Relaxed crystal structures

Y2Cr3Sn5 (P4/mmm), relaxed in r2SCAN:
{"group": "P4/mmm", "cell": {"a": 3.698, "c": 16.826}, "sites": [["Y", "2g", 0, 0, 0.378], ["Cr", "1a", 0, 0, 0], ["Cr", "2h", 0.5, 0.5, 0.0839], ["Sn", "1d", 0.5, 0.5, 0.5], ["Sn", "2g", 0, 0, 0.1658], ["Sn", "2h", 0.5, 0.5, 0.2617]]}

Y2Cr3Sn5 (P4/mnc), relaxed in r2SCAN:
{"group": "P4/mnc", "cell": {"a": 12.093, "c": 6.237}, "sites": [["Y", "8h", 0.2659, 0.4406, 0], ["Cr", "8h", 0.1402, 0.1131, 0], ["Cr", "4d", 0, 0.5, 0.25], ["Sn", "8g", 0.1865, 0.6865, 0.25], ["Sn", "4e", 0, 0, 0.2724], ["Sn", "8h", 0.0415, 0.3136, 0]]}

Y2Cr3Sn5 (Ibam), relaxed in r2SCAN:
{"group": "Ibam", "cell": {"a": 10.544, "b": 14.011, "c": 6.206}, "sites": [["Y", "8j", 0.2656, 0.3421, 0], ["Cr", "8j", 0.0702, 0.152, 0], ["Cr", "4b", 0.5, 0, 0.25], ["Sn", "4a", 0, 0, 0.25], ["Sn", "8g", 0, 0.3001, 0.25], ["Sn", "8j", 0.2995, 0.0766, 0]]}

Y2Cr3Sn5 (Pmmn), relaxed in r2SCAN:
{"group": "Pmmn", "origin": 2, "cell": {"a": 4.383, "b": 4.346, "c": 23.496}, "sites": [["Cr", "2a", 0.25, 0.25, 0], ["Cr", "2b", 0.25, 0.75, 0.064], ["Cr", "2b", 0.25, 0.75, 0.9376], ["Sn", "2a", 0.25, 0.25, 0.1453], ["Sn", "2a", 0.25, 0.25, 0.8547], ["Y", "2b", 0.25, 0.75, 0.249], ["Sn", "2b", 0.25, 0.75, 0.7174], ["Sn", "2a", 0.25, 0.25, 0.6327], ["Y", "2a", 0.25, 0.25, 0.3948], ["Sn", "2b", 0.25, 0.75, 0.5013]]}

Y2Cr3Sn5 (Cmcm), relaxed in r2SCAN:
{"group": "Cmcm", "cell": {"a": 4.354, "b": 190.536, "c": 4.325}, "sites": [["Cr", "4c", 0, 0.0039, 0.25], ["Cr", "4c", 0, 0.4961, 0.25], ["Cr", "4c", 0, 0.9884, 0.25], ["Cr", "4c", 0, 0.5116, 0.25], ["Cr", "4c", 0, 0.0194, 0.25], ["Cr", "4c", 0, 0.4806, 0.25], ["Cr", "4c", 0, 0.9729, 0.25], ["Cr", "4c", 0, 0.5271, 0.25], ["Cr", "4c", 0, 0.035, 0.25], ["Cr", "4c", 0, 0.465, 0.25], ["Cr", "4c", 0, 0.9574, 0.25], ["Cr", "4c", 0, 0.5424, 0.25], ["Sn", "4c", 0, 0.0526, 0.25], ["Sn", "4c", 0, 0.4475, 0.25], ["Y", "4c", 0, 0.9347, 0.25], ["Sn", "4c", 0, 0.5695, 0.25], ["Sn", "4c", 0, 0.42, 0.25], ["Y", "4c", 0, 0.0833, 0.25], ["Sn", "4c", 0, 0.9035, 0.25], ["Sn", "4c", 0, 0.5962, 0.25], ["Y", "4c", 0, 0.3906, 0.25], ["Sn", "4c", 0, 0.1129, 0.25], ["Sn", "4c", 0, 0.8767, 0.25], ["Y", "4c", 0, 0.6274, 0.25], ["Sn", "4c", 0, 0.14, 0.25], ["Sn", "4c", 0, 0.3599, 0.25], ["Sn", "4c", 0, 0.1551, 0.25], ["Sn", "4c", 0, 0.3448, 0.25], ["Y", "4c", 0, 0.8322, 0.25], ["Sn", "4c", 0, 0.6719, 0.25], ["Sn", "4c", 0, 0.3176, 0.25], ["Y", "4c", 0, 0.1858, 0.25], ["Sn", "4c", 0, 0.801, 0.25], ["Sn", "4c", 0, 0.6986, 0.25], ["Y", "4c", 0, 0.2882, 0.25], ["Sn", "4c", 0, 0.2152, 0.25], ["Sn", "4c", 0, 0.7743, 0.25], ["Y", "4c", 0, 0.7298, 0.25], ["Sn", "4c", 0, 0.2424, 0.25], ["Sn", "4c", 0, 0.2575, 0.25]]}

Y2Cr3Sn5 (Amm2), relaxed in r2SCAN:
{"group": "Amm2", "cell": {"a": 4.352, "b": 4.334, "c": 48.258}, "sites": [["Cr", "2a", 0, 0, 0], ["Cr", "2b", 0.5, 0, 0.4999], ["Cr", "2a", 0, 0, 0.53], ["Cr", "2b", 0.5, 0, 0.0298], ["Cr", "2a", 0, 0, 0.4702], ["Cr", "2b", 0.5, 0, 0.9702], ["Sn", "2b", 0.5, 0, 0.5657], ["Y", "2a", 0, 0, 0.0827], ["Sn", "2a", 0, 0, 0.635], ["Sn", "2b", 0.5, 0, 0.1336], ["Y", "2b", 0.5, 0, 0.6862], ["Sn", "2a", 0, 0, 0.1992], ["Sn", "2a", 0, 0, 0.7407], ["Y", "2b", 0.5, 0, 0.2569], ["Sn", "2a", 0, 0, 0.3064], ["Sn", "2b", 0.5, 0, 0.8066], ["Sn", "2a", 0, 0, 0.3662], ["Sn", "2b", 0.5, 0, 0.8663], ["Y", "2a", 0, 0, 0.9165], ["Sn", "2b", 0.5, 0, 0.4345]]}

Y2Cr3Sn5 (Pmma), relaxed in r2SCAN:
{"group": "Pmma", "cell": {"a": 4.318, "b": 4.338, "c": 96.158}, "sites": [["Cr", "2e", 0.25, 0, 0.0077], ["Cr", "2f", 0.25, 0.5, 0.9923], ["Cr", "2e", 0.25, 0, 0.977], ["Cr", "2f", 0.25, 0.5, 0.023], ["Cr", "2e", 0.25, 0, 0.0384], ["Cr", "2f", 0.25, 0.5, 0.9616], ["Cr", "2e", 0.25, 0, 0.9463], ["Cr", "2f", 0.25, 0.5, 0.0537], ["Cr", "2e", 0.25, 0, 0.0694], ["Cr", "2f", 0.25, 0.5, 0.9307], ["Cr", "2e", 0.25, 0, 0.9161], ["Cr", "2f", 0.25, 0.5, 0.0839], ["Sn", "2f", 0.25, 0.5, 0.898], ["Y", "2e", 0.25, 0, 0.111], ["Sn", "2e", 0.25, 0, 0.8636], ["Sn", "2f", 0.25, 0.5, 0.1363], ["Sn", "2e", 0.25, 0, 0.8336], ["Sn", "2f", 0.25, 0.5, 0.1663], ["Y", "2f", 0.25, 0.5, 0.8088], ["Sn", "2e", 0.25, 0, 0.1995], ["Sn", "2e", 0.25, 0, 0.7797], ["Y", "2f", 0.25, 0.5, 0.2271], ["Sn", "2e", 0.25, 0, 0.2526], ["Sn", "2f", 0.25, 0.5, 0.7466], ["Y", "2e", 0.25, 0, 0.7212], ["Sn", "2f", 0.25, 0.5, 0.2857], ["Sn", "2f", 0.25, 0.5, 0.6935], ["Y", "2e", 0.25, 0, 0.3147], ["Sn", "2e", 0.25, 0, 0.6602], ["Sn", "2f", 0.25, 0.5, 0.3396], ["Sn", "2e", 0.25, 0, 0.6301], ["Sn", "2f", 0.25, 0.5, 0.3696], ["Y", "2f", 0.25, 0.5, 0.6053], ["Sn", "2e", 0.25, 0, 0.403], ["Sn", "2e", 0.25, 0, 0.5762], ["Y", "2f", 0.25, 0.5, 0.4306], ["Sn", "2e", 0.25, 0, 0.4562], ["Sn", "2f", 0.25, 0.5, 0.543], ["Y", "2e", 0.25, 0, 0.5176], ["Sn", "2f", 0.25, 0.5, 0.4895]]}

Y2Cr3Sn5 (Imma), relaxed in r2SCAN:
{"group": "Imma", "cell": {"a": 4.33, "b": 4.335, "c": 96.254}, "sites": [["Y", "4e", 0, 0.25, 0.0175], ["Y", "4e", 0, 0.25, 0.3148], ["Y", "4e", 0, 0.25, 0.5691], ["Y", "4e", 0, 0.25, 0.895], ["Cr", "4e", 0, 0.25, 0.2122], ["Cr", "4e", 0, 0.25, 0.2424], ["Cr", "4e", 0, 0.25, 0.2733], ["Cr", "4e", 0, 0.25, 0.7122], ["Cr", "4e", 0, 0.25, 0.7425], ["Cr", "4e", 0, 0.25, 0.7732], ["Sn", "4e", 0, 0.25, 0.076], ["Sn", "4e", 0, 0.25, 0.1298], ["Sn", "4e", 0, 0.25, 0.1599], ["Sn", "4e", 0, 0.25, 0.4033], ["Sn", "4e", 0, 0.25, 0.4567], ["Sn", "4e", 0, 0.25, 0.5105], ["Sn", "4e", 0, 0.25, 0.6299], ["Sn", "4e", 0, 0.25, 0.6599], ["Sn", "4e", 0, 0.25, 0.8058], ["Sn", "4e", 0, 0.25, 0.9568]]}
